Relaxed structures: amorphous Al0.7B0.3O0.6N0.6 on GaN

The learned potential PET-MAD made the insulator by melting and quenching. DFT then relaxed each cell, the stacks only partly.

A periodic stack with two interfaces, and hydrogen caps where the channel is cut (Al45B19Ga120H18N162O42), relaxed in r2SCAN:
406
Lattice="9.5674 5.5237 0 -9.5674 5.5237 0 0 0 46.1175" pbc="T T T"
Ga 0.012 5.502 0.005
Ga 9.531 5.508 0.017
Ga 1.564 2.718 0.052
Ga -1.633 2.757 0.061
Ga 4.735 2.8 0.053
Ga -6.329 5.532 0.082
Ga 6.381 5.534 0.078
N -4.724 4.598 0.64
N 1.626 4.604 0.551
N -7.967 4.66 0.636
N -3.197 7.392 0.568
N 0.007 7.359 0.556
N 3.182 7.42 0.63
N -0.04 1.839 0.669
N 3.174 1.857 0.698
N -1.575 4.617 0.675
N 4.78 4.623 0.689
N 6.355 7.374 0.671
N -1.601 10.121 0.734
Ga 0.005 7.371 2.548
Ga -0.009 1.834 2.61
Ga 3.188 1.841 2.624
Ga -7.975 4.606 2.582
Ga -4.771 4.593 2.586
Ga -1.594 4.606 2.613
Ga 1.603 4.607 2.571
Ga 4.783 4.609 2.615
Ga -3.187 7.369 2.567
Ga 3.188 7.382 2.564
Ga 6.368 7.369 2.604
Ga -1.595 10.125 2.631
N 0 0 3.237
N -4.784 2.762 3.237
N -1.595 2.762 3.237
N 1.595 2.762 3.237
N 4.784 2.762 3.237
N -6.378 5.524 3.237
N -3.189 5.524 3.237
N 0 5.524 3.237
N 3.189 5.524 3.237
N 6.378 5.524 3.237
N -1.595 8.286 3.237
N 1.595 8.286 3.237
Ga 0 0 5.194
Ga -4.784 2.762 5.194
Ga -1.595 2.762 5.194
Ga 1.595 2.762 5.194
Ga 4.784 2.762 5.194
Ga -6.378 5.524 5.194
Ga -3.189 5.524 5.194
Ga 0 5.524 5.194
Ga 3.189 5.524 5.194
Ga 6.378 5.524 5.194
Ga -1.595 8.286 5.194
Ga 1.595 8.286 5.194
N -3.189 1.841 5.834
N 0 1.841 5.834
N 3.189 1.841 5.834
N -7.973 4.603 5.834
N -4.784 4.603 5.834
N -1.595 4.603 5.834
N 1.595 4.603 5.834
N 4.784 4.603 5.834
N 7.973 4.603 5.834
N -3.189 7.365 5.834
N 0 7.365 5.834
N 3.189 7.365 5.834
Ga -3.189 1.841 7.791
Ga 0 1.841 7.791
Ga 3.189 1.841 7.791
Ga -7.973 4.603 7.791
Ga -4.784 4.603 7.791
Ga -1.595 4.603 7.791
Ga 1.595 4.603 7.791
Ga 4.784 4.603 7.791
Ga 7.973 4.603 7.791
Ga -3.189 7.365 7.791
Ga 0 7.365 7.791
Ga 3.189 7.365 7.791
N 0 0 8.432
N -4.784 2.762 8.432
N -1.595 2.762 8.432
N 1.595 2.762 8.432
N 4.784 2.762 8.432
N -6.378 5.524 8.432
N -3.189 5.524 8.432
N 0 5.524 8.432
N 3.189 5.524 8.432
N 6.378 5.524 8.432
N -1.595 8.286 8.432
N 1.595 8.286 8.432
Ga 0 0 10.389
Ga -4.784 2.762 10.389
Ga -1.595 2.762 10.389
Ga 1.595 2.762 10.389
Ga 4.784 2.762 10.389
Ga -6.378 5.524 10.389
Ga -3.189 5.524 10.389
Ga 0 5.524 10.389
Ga 3.189 5.524 10.389
Ga 6.378 5.524 10.389
Ga -1.595 8.286 10.389
Ga 1.595 8.286 10.389
N -3.189 1.841 11.029
N 0 1.841 11.029
N 3.189 1.841 11.029
N -7.973 4.603 11.029
N -4.784 4.603 11.029
N -1.595 4.603 11.029
N 1.595 4.603 11.029
N 4.784 4.603 11.029
N 7.973 4.603 11.029
N -3.189 7.365 11.029
N 0 7.365 11.029
N 3.189 7.365 11.029
H -3.189 1.841 12.049
H 0 1.841 12.049
H 3.189 1.841 12.049
H -7.973 4.603 12.049
H -1.595 4.603 12.049
H 4.784 4.603 12.049
H -3.189 7.365 12.049
H 0 7.365 12.049
H 3.189 7.365 12.049
H -3.189 1.841 16.009
H 0 1.841 16.009
H 3.189 1.841 16.009
H -7.973 4.603 16.009
H -1.595 4.603 16.009
H 4.784 4.603 16.009
H -3.189 7.365 16.009
H 0 7.365 16.009
H 3.189 7.365 16.009
N -3.189 1.841 17.029
N 0 1.841 17.029
N 3.189 1.841 17.029
N -7.973 4.603 17.029
N -4.784 4.603 17.029
N -1.595 4.603 17.029
N 1.595 4.603 17.029
N 4.784 4.603 17.029
N 7.973 4.603 17.029
N -3.189 7.365 17.029
N 0 7.365 17.029
N 3.189 7.365 17.029
Ga 0 0 17.669
Ga -4.784 2.762 17.669
Ga -1.595 2.762 17.669
Ga 1.595 2.762 17.669
Ga 4.784 2.762 17.669
Ga -6.378 5.524 17.669
Ga -3.189 5.524 17.669
Ga 0 5.524 17.669
Ga 3.189 5.524 17.669
Ga 6.378 5.524 17.669
Ga -1.595 8.286 17.669
Ga 1.595 8.286 17.669
N 0 0 19.626
N -4.784 2.762 19.626
N -1.595 2.762 19.626
N 1.595 2.762 19.626
N 4.784 2.762 19.626
N -6.378 5.524 19.626
N -3.189 5.524 19.626
N 0 5.524 19.626
N 3.189 5.524 19.626
N 6.378 5.524 19.626
N -1.595 8.286 19.626
N 1.595 8.286 19.626
Ga -3.189 1.841 20.266
Ga 0 1.841 20.266
Ga 3.189 1.841 20.266
Ga -7.973 4.603 20.266
Ga -4.784 4.603 20.266
Ga -1.595 4.603 20.266
Ga 1.595 4.603 20.266
Ga 4.784 4.603 20.266
Ga 7.973 4.603 20.266
Ga -3.189 7.365 20.266
Ga 0 7.365 20.266
Ga 3.189 7.365 20.266
N -3.189 1.841 22.223
N 0 1.841 22.223
N 3.189 1.841 22.223
N -7.973 4.603 22.223
N -4.784 4.603 22.223
N -1.595 4.603 22.223
N 1.595 4.603 22.223
N 4.784 4.603 22.223
N 7.973 4.603 22.223
N -3.189 7.365 22.223
N 0 7.365 22.223
N 3.189 7.365 22.223
Ga 0 0 22.863
Ga -4.784 2.762 22.863
Ga -1.595 2.762 22.863
Ga 1.595 2.762 22.863
Ga 4.784 2.762 22.863
Ga -6.378 5.524 22.863
Ga -3.189 5.524 22.863
Ga 0 5.524 22.863
Ga 3.189 5.524 22.863
Ga 6.378 5.524 22.863
Ga -1.595 8.286 22.863
Ga 1.595 8.286 22.863
N 0 0 24.82
N -4.784 2.762 24.82
N -1.595 2.762 24.82
N 1.595 2.762 24.82
N 4.784 2.762 24.82
N -6.378 5.524 24.82
N -3.189 5.524 24.82
N 0 5.524 24.82
N 3.189 5.524 24.82
N 6.378 5.524 24.82
N -1.595 8.286 24.82
N 1.595 8.286 24.82
Ga -7.985 4.612 25.432
Ga -4.785 4.589 25.432
Ga 4.78 4.61 25.448
Ga -3.189 1.848 25.452
Ga 0.006 1.846 25.5
Ga 3.173 1.848 25.477
Ga -1.578 4.588 25.461
Ga 1.595 4.606 25.49
Ga 3.184 7.346 25.469
Ga -3.178 7.364 25.452
Ga -0.01 7.366 25.451
Ga -1.581 10.128 25.451
N -7.984 4.633 27.357
N -4.784 4.551 27.364
N -1.552 4.559 27.428
N 1.572 4.62 27.443
N 4.784 4.565 27.407
N 3.132 7.275 27.428
N -0.041 7.382 27.392
N 6.356 7.367 27.377
N -1.554 10.126 27.365
N 0.026 1.87 27.459
N 3.171 1.852 27.509
N -3.172 7.323 27.456
Ga -3.179 5.436 27.946
Ga -4.76 8.255 27.931
Ga 1.571 8.307 27.916
Ga -6.363 5.484 27.958
Ga 6.413 5.51 27.99
Ga -0.004 5.563 28.045
Ga -0.005 0.03 28.105
Ga -1.62 2.7 28.081
Ga 4.716 8.204 28.055
Ga -1.598 8.336 28.121
Ga 1.57 2.835 28.243
Ga 3.18 5.417 28.175
O 1.297 8.588 29.744
O -3.137 4.986 29.77
O -6.32 5.062 29.767
N 6.484 5.493 29.828
O -0.264 5.942 29.917
N 4.625 8.075 29.939
N 0.084 0.134 30.046
O -1.667 2.408 29.969
N -1.583 8.457 30.039
N 1.447 3.112 30.146
N 3.297 5.015 30.098
Al -7.936 4.696 30.444
Al -4.683 4.353 30.551
Al 6.212 7.228 30.637
Al 8.016 4.791 30.717
Al 0.214 7.563 30.699
Al 0.007 1.997 30.753
B 2.346 4.043 30.763
Al 5.156 4.609 30.809
Al -1.678 5.215 30.778
B -2.666 7.82 30.787
N -4.094 8.149 30.832
Al 3.55 6.833 31.026
O -2.189 6.742 31.633
B -4.963 7.191 31.611
O -4.82 5.75 31.675
O -3.584 3.305 31.86
O -1.093 4.065 31.937
N 4.995 6.168 31.903
N 2.027 7.166 31.962
O -7.542 4.592 32.166
O -0.194 8.406 32.243
O 2.491 4.203 32.317
O 0.138 1.619 32.409
N 7.237 5.09 32.351
N -6.053 7.501 32.448
B 6.081 5.95 32.794
Al -6.312 5.722 32.865
Al 1.442 8.623 33.021
B -3.212 3.482 33.095
B -0.408 4.368 33.078
O -0.032 5.756 33.11
Al 1.809 5.751 33.112
Al -1.172 7.208 33.103
B 3.314 3.16 33.234
B 0.274 2.082 33.673
B 7.474 5.281 33.822
N 0.087 3.467 34.041
N 6.448 6.32 34.115
O -5.897 4.826 34.21
N -2.989 3.709 34.353
N 3.781 3.379 34.525
O -2.081 7.338 34.459
O 0.676 1.159 34.612
O -1.288 10.112 34.578
O 0.914 8.274 34.674
O 2.184 5.952 34.802
Al -4.474 4.603 35.117
Al -3.286 2.061 35.466
Al 3.166 4.714 35.677
O -3.906 6.151 35.725
Al -0.231 9.375 35.668
Al -4.817 7.728 35.845
Al 0.187 3.838 35.868
O -0.452 5.502 35.855
Al 0.825 6.856 35.925
B 0.51 1.017 35.998
Al -1.949 6.517 35.978
O -4.668 3.15 36.111
N -8.84 5.203 36.47
O 1.754 4.176 36.615
N -0.668 7.98 36.806
N 0.197 2.175 36.857
O -3.522 8.558 36.88
N 6.926 6.926 36.995
N 4.183 5.18 37.1
N 3.611 2.124 37.333
B -8.016 4.748 37.508
O 1.695 7.125 37.475
Al 1.886 2.727 37.691
N -6.574 4.639 37.702
Al -5.144 3.477 37.763
O -2.247 6.188 37.824
Al 5.642 6.093 37.899
Al -2.217 8.051 37.976
Al -1.349 2.049 38.079
Al 4.759 3.617 38.103
B -2.664 4.895 38.217
Al 3.045 6.186 38.176
O -1.837 3.846 38.263
O -4.067 4.829 38.424
O 4.367 7.42 38.533
Al 0.389 8.074 38.499
Al -5.284 6.374 38.584
N 1.074 9.883 38.907
B -7.101 4.809 39.094
N 5.729 4.849 39.294
O -4.301 7.747 39.339
N 1.682 3.071 39.443
N -1.343 8.71 39.376
N -1.191 1.004 39.663
N 2.57 5.474 39.757
N -6.407 5.678 39.916
Al -0.525 10.334 39.875
B 1.851 4.322 40.089
O 0.698 7.366 40.144
Al 5.755 3.355 40.645
Al 5.625 5.883 40.825
Al 2.226 6.841 40.864
Al -0.875 7.886 40.955
B -1.414 1.491 41.057
Al 1.35 2.325 41.075
B -6.163 5.96 41.3
B -5.593 3.662 41.539
O 1.169 4.177 41.476
N 3.575 7.936 41.495
N 6.792 7.052 41.647
O -2.712 7.843 41.634
O -0.215 9.474 41.658
N -0.203 1.744 41.821
N 5.007 4.526 41.845
N -5.243 4.912 41.923
N -6.717 7.08 41.944
O -0.768 6.537 42.229
Al 0.526 5.392 42.579
O 1.892 6.412 42.554
Al -2.175 7.14 43.144
Al -3.143 1.845 43.425
Al 3.086 7.502 43.404
Al 0.241 9.361 43.378
Al -0.156 1.701 43.592
Al -4.59 4.696 43.63
Al 4.817 4.665 43.576
Al 3.142 1.831 43.669
N -4.681 2.847 44.081
B -1.618 4.363 44.095
B 7.742 4.721 44.138
N -2.762 5.366 44.074
N 1.735 8.608 44.131
N -1.597 8.721 44.148
N -1.659 2.889 44.21
O -0.284 4.924 44.196
N 9.069 5.438 44.23
O 4.3 3.072 44.344
N 6.477 5.459 44.26
O 3.655 5.867 44.312
O 1.479 2.177 44.359
O -5.71 5.876 44.454
Ga -4.776 2.758 46.009
Ga 1.62 8.358 45.963
Ga -3.144 5.545 46.092
Ga 3.241 5.595 46.106
Ga -1.579 8.339 46.065

A periodic stack with two interfaces, and hydrogen caps where the channel is cut (Al45B19Ga120H18N162O42), relaxed in r2SCAN:
406
Lattice="9.5674 5.5237 0 -9.5674 5.5237 0 0 0 47.3048" pbc="T T T"
Ga -1.522 2.809 0.058
Ga 9.48 5.534 0.081
Ga 6.413 5.572 0.063
Ga -1.621 8.266 0.13
Ga 3.214 5.482 0.199
Ga -6.385 5.54 0.299
N 1.574 4.57 0.492
N 3.204 7.366 0.515
N -3.165 1.91 0.634
N -4.824 4.533 0.598
N -1.577 4.657 0.634
N 1.567 10.133 0.627
N 0.031 1.815 0.739
N 4.819 4.641 0.698
N -3.214 7.335 0.673
N 0.008 7.341 0.666
N -6.345 7.381 0.687
N -1.635 10.1 0.74
Ga 0.001 1.841 2.631
Ga -3.187 1.859 2.567
Ga 3.197 1.862 2.623
Ga -4.764 4.581 2.58
Ga -1.588 4.62 2.554
Ga 1.567 4.597 2.551
Ga 4.801 4.602 2.625
Ga 7.963 4.599 2.641
Ga -0.002 7.349 2.585
Ga -3.196 7.357 2.587
Ga 3.201 7.383 2.552
Ga 1.576 10.122 2.612
N 0 0 3.237
N -4.784 2.762 3.237
N -1.595 2.762 3.237
N 1.595 2.762 3.237
N 4.784 2.762 3.237
N -6.378 5.524 3.237
N -3.189 5.524 3.237
N 0 5.524 3.237
N 3.189 5.524 3.237
N 6.378 5.524 3.237
N -1.595 8.286 3.237
N 1.595 8.286 3.237
Ga 0 0 5.194
Ga -4.784 2.762 5.194
Ga -1.595 2.762 5.194
Ga 1.595 2.762 5.194
Ga 4.784 2.762 5.194
Ga -6.378 5.524 5.194
Ga -3.189 5.524 5.194
Ga 0 5.524 5.194
Ga 3.189 5.524 5.194
Ga 6.378 5.524 5.194
Ga -1.595 8.286 5.194
Ga 1.595 8.286 5.194
N -3.189 1.841 5.835
N 0 1.841 5.835
N 3.189 1.841 5.835
N -7.973 4.603 5.835
N -4.784 4.603 5.835
N -1.595 4.603 5.835
N 1.595 4.603 5.835
N 4.784 4.603 5.835
N 7.973 4.603 5.835
N -3.189 7.365 5.835
N 0 7.365 5.835
N 3.189 7.365 5.835
Ga -3.189 1.841 7.792
Ga 0 1.841 7.792
Ga 3.189 1.841 7.792
Ga -7.973 4.603 7.792
Ga -4.784 4.603 7.792
Ga -1.595 4.603 7.792
Ga 1.595 4.603 7.792
Ga 4.784 4.603 7.792
Ga 7.973 4.603 7.792
Ga -3.189 7.365 7.792
Ga 0 7.365 7.792
Ga 3.189 7.365 7.792
N 0 0 8.432
N -4.784 2.762 8.432
N -1.595 2.762 8.432
N 1.595 2.762 8.432
N 4.784 2.762 8.432
N -6.378 5.524 8.432
N -3.189 5.524 8.432
N 0 5.524 8.432
N 3.189 5.524 8.432
N 6.378 5.524 8.432
N -1.595 8.286 8.432
N 1.595 8.286 8.432
Ga 0 0 10.389
Ga -4.784 2.762 10.389
Ga -1.595 2.762 10.389
Ga 1.595 2.762 10.389
Ga 4.784 2.762 10.389
Ga -6.378 5.524 10.389
Ga -3.189 5.524 10.389
Ga 0 5.524 10.389
Ga 3.189 5.524 10.389
Ga 6.378 5.524 10.389
Ga -1.595 8.286 10.389
Ga 1.595 8.286 10.389
N -3.189 1.841 11.029
N 0 1.841 11.029
N 3.189 1.841 11.029
N -7.973 4.603 11.029
N -4.784 4.603 11.029
N -1.595 4.603 11.029
N 1.595 4.603 11.029
N 4.784 4.603 11.029
N 7.973 4.603 11.029
N -3.189 7.365 11.029
N 0 7.365 11.029
N 3.189 7.365 11.029
H -3.189 1.841 12.049
H 0 1.841 12.049
H 3.189 1.841 12.049
H -7.973 4.603 12.049
H -1.595 4.603 12.049
H 4.784 4.603 12.049
H -3.189 7.365 12.049
H 0 7.365 12.049
H 3.189 7.365 12.049
H -3.189 1.841 16.009
H 0 1.841 16.009
H 3.189 1.841 16.009
H -7.973 4.603 16.009
H -1.595 4.603 16.009
H 4.784 4.603 16.009
H -3.189 7.365 16.009
H 0 7.365 16.009
H 3.189 7.365 16.009
N -3.189 1.841 17.029
N 0 1.841 17.029
N 3.189 1.841 17.029
N -7.973 4.603 17.029
N -4.784 4.603 17.029
N -1.595 4.603 17.029
N 1.595 4.603 17.029
N 4.784 4.603 17.029
N 7.973 4.603 17.029
N -3.189 7.365 17.029
N 0 7.365 17.029
N 3.189 7.365 17.029
Ga 0 0 17.669
Ga -4.784 2.762 17.669
Ga -1.595 2.762 17.669
Ga 1.595 2.762 17.669
Ga 4.784 2.762 17.669
Ga -6.378 5.524 17.669
Ga -3.189 5.524 17.669
Ga 0 5.524 17.669
Ga 3.189 5.524 17.669
Ga 6.378 5.524 17.669
Ga -1.595 8.286 17.669
Ga 1.595 8.286 17.669
N 0 0 19.626
N -4.784 2.762 19.626
N -1.595 2.762 19.626
N 1.595 2.762 19.626
N 4.784 2.762 19.626
N -6.378 5.524 19.626
N -3.189 5.524 19.626
N 0 5.524 19.626
N 3.189 5.524 19.626
N 6.378 5.524 19.626
N -1.595 8.286 19.626
N 1.595 8.286 19.626
Ga -3.189 1.841 20.266
Ga 0 1.841 20.266
Ga 3.189 1.841 20.266
Ga -7.973 4.603 20.266
Ga -4.784 4.603 20.266
Ga -1.595 4.603 20.266
Ga 1.595 4.603 20.266
Ga 4.784 4.603 20.266
Ga 7.973 4.603 20.266
Ga -3.189 7.365 20.266
Ga 0 7.365 20.266
Ga 3.189 7.365 20.266
N -3.189 1.841 22.223
N 0 1.841 22.223
N 3.189 1.841 22.223
N -7.973 4.603 22.223
N -4.784 4.603 22.223
N -1.595 4.603 22.223
N 1.595 4.603 22.223
N 4.784 4.603 22.223
N 7.973 4.603 22.223
N -3.189 7.365 22.223
N 0 7.365 22.223
N 3.189 7.365 22.223
Ga 0 0 22.863
Ga -4.784 2.762 22.863
Ga -1.595 2.762 22.863
Ga 1.595 2.762 22.863
Ga 4.784 2.762 22.863
Ga -6.378 5.524 22.863
Ga -3.189 5.524 22.863
Ga 0 5.524 22.863
Ga 3.189 5.524 22.863
Ga 6.378 5.524 22.863
Ga -1.595 8.286 22.863
Ga 1.595 8.286 22.863
N 0 0 24.82
N -4.784 2.762 24.82
N -1.595 2.762 24.82
N 1.595 2.762 24.82
N 4.784 2.762 24.82
N -6.378 5.524 24.82
N -3.189 5.524 24.82
N 0 5.524 24.82
N 3.189 5.524 24.82
N 6.378 5.524 24.82
N -1.595 8.286 24.82
N 1.595 8.286 24.82
Ga -1.583 4.606 25.441
Ga -6.377 7.363 25.403
Ga 0.016 7.377 25.44
Ga 3.181 7.368 25.442
Ga 6.366 7.366 25.419
Ga 0.037 1.829 25.508
Ga -4.798 4.59 25.456
Ga 1.583 4.605 25.509
Ga 4.778 4.611 25.498
Ga 7.985 4.609 25.451
Ga -3.21 7.384 25.469
Ga 1.582 10.113 25.456
N -3.189 1.875 27.342
N -6.373 7.323 27.272
N 0.014 7.416 27.343
N 3.178 7.392 27.339
N -1.554 10.13 27.365
N 1.568 10.105 27.368
N -4.799 4.571 27.464
N -1.612 4.583 27.455
N 1.517 4.624 27.487
N 4.76 4.648 27.469
N -3.27 7.384 27.511
N 0.097 1.845 27.618
Ga -1.58 2.699 27.894
Ga -3.221 5.514 27.887
Ga -1.584 8.294 27.942
Ga -6.434 5.522 27.95
Ga 6.434 5.549 28.034
Ga 4.598 2.815 28.146
Ga -0.082 5.634 28.139
Ga 3.116 5.589 28.062
Ga 4.778 8.227 28.072
Ga 1.603 8.31 28.094
Ga 1.814 2.81 28.182
Ga 0.039 10.99 28.178
N 3.284 3.007 29.659
O -6.803 5.675 29.716
N 6.984 5.867 29.758
O -1.729 8.368 29.814
N 2.785 5.988 29.945
N -0.509 6.209 29.87
B 3.173 7.433 30.025
N 4.596 7.822 29.954
N 1.983 8.281 30.026
O 0.13 10.482 30.007
B -1.45 7.097 30.46
Al -1.564 10.091 30.505
Al 1.095 6.559 30.739
Al 5.631 6.408 30.789
Al -6.317 7.066 30.827
Al 3.289 4.447 30.882
Al -7.779 4.567 30.903
O -3.161 4.729 30.98
Al -4.303 3.447 31.408
O 4.871 4.945 31.511
B -3.404 6.017 31.474
N -4.773 6.42 31.647
N -2.163 6.904 31.756
O 2.2 3.963 32.086
B -5.79 5.474 32.15
N -7.18 6.086 32.148
O 5.822 7.454 32.199
N -1.971 9.787 32.226
N -5.74 4.064 32.27
N 0.821 5.975 32.411
O 1.124 9.263 32.411
Al 5.864 4.458 32.935
B -2.235 8.29 32.876
B 1.571 4.846 33.003
Al -0.795 6.38 33.09
Al -0.395 9.738 33.206
Al 2.581 8.855 33.432
O -3.513 8.343 33.459
N -0.993 8.133 33.765
Al -7.701 6.056 33.926
O 3.29 7.309 33.891
Al 5.09 7.278 33.852
N 0.029 0.234 34.187
O 5.395 5.559 34.213
N 1.73 4.73 34.39
O -3.951 3.197 34.574
O -1.441 5.88 34.676
O 2.78 1.751 34.761
O -7.146 4.514 34.797
Al 2.299 6.324 35.141
B -5.484 7.349 35.148
O -4.618 6.243 35.2
Al -0.556 7.452 35.433
B 9.34 5.471 35.452
O 4.369 3.095 35.592
Al -2.866 6.335 35.616
Al 2.523 3.737 35.691
Al -4.481 4.246 35.778
N 1.19 7.672 35.767
Al 5.026 4.784 35.872
N 3.379 5.436 36.364
Al 2.072 9.12 36.414
O -2.043 7.664 36.484
O -3.113 4.916 36.65
O 6.537 4.882 36.569
O -0.292 10.542 36.633
O -5.678 3.484 36.762
O 1.633 2.959 36.928
Al 7.758 4.857 37.706
B -1.872 7.428 37.965
B 1.465 2.285 38.074
N -0.882 6.268 38.056
Al -2.376 5.114 38.249
Al 3.27 5.59 38.201
O 1.982 9.374 38.214
B 0.377 6.03 38.425
O -7.367 6.663 38.37
O -3.114 6.801 38.528
Al 3.691 8.642 38.507
O -1.529 8.769 38.577
O 4.234 4.213 38.708
N 1.508 5.549 38.911
O -2.427 3.619 39.035
N 7.828 6.097 38.967
N 0.494 2.704 39.093
N 4.045 7.011 39.077
Al -1.336 2.318 39.283
Al -7.161 5.226 39.308
O -5.538 4.474 39.609
B 4.603 4.17 40.001
B -1.378 8.811 40.048
Al 0.821 4.297 40.103
B 8.296 5.793 40.266
Al -3.512 7.159 40.26
B 4.485 6.714 40.418
Al 0.953 1.717 40.658
N 4.839 2.907 40.693
N -0.896 10.002 40.746
O 4.563 5.332 40.82
N -1.845 7.714 40.754
O -3.516 5.49 41.028
N -7.744 5.574 41.034
N -0.906 1.518 41.05
O -0.538 4.813 41.052
Al -4.668 4.075 41.153
N 1.812 3.251 41.354
N 4.762 7.755 41.404
Al 3.577 3.087 41.923
Al -1.94 5.345 41.908
Al 0.44 10.177 42.052
Al -1.688 8.335 42.445
Al -1.34 2.442 42.54
B 1.483 3.586 42.734
Al -6.731 5.637 42.691
N -5.438 4.322 42.954
Al 3.872 7.924 43.017
O -1.942 6.676 43.113
O -6.066 7.221 43.103
N -2.26 3.933 43.182
N 0.03 8.676 43.156
O -2.769 9.347 43.307
N 0.331 3.053 43.383
N 2.712 4.157 43.435
N 2.462 6.767 43.381
O -8.379 5.685 43.468
B 3.186 5.567 43.623
O -1.478 1.146 43.775
N 4.558 5.71 44.1
Al 0.901 7.213 44.108
Al -3.87 4.187 44.183
Al -0.78 4.136 44.441
Al 0.394 1.467 44.503
Al 5.703 4.298 44.491
Al 3.228 2.702 44.566
Al -1.981 6.628 44.841
B 5.313 6.647 44.848
Al -0.267 9.351 44.842
B 7.821 6.039 44.95
N -0.214 5.829 45.118
N 5.051 8.07 45.081
N -3.277 5.472 45.392
O 1.87 1.999 45.523
N 4.693 3.133 45.472
N 9.082 5.538 45.543
N 6.493 5.842 45.478
O 1.156 8.44 45.501
O -1.61 8.274 45.571
O -0.804 2.887 45.695
Ga -4.722 2.746 47.022
Ga -0.04 5.571 47.063
Ga -3.234 5.494 47.225
Ga -4.74 8.301 47.246
Ga 1.582 2.662 47.272
Ga 1.555 8.278 47.283
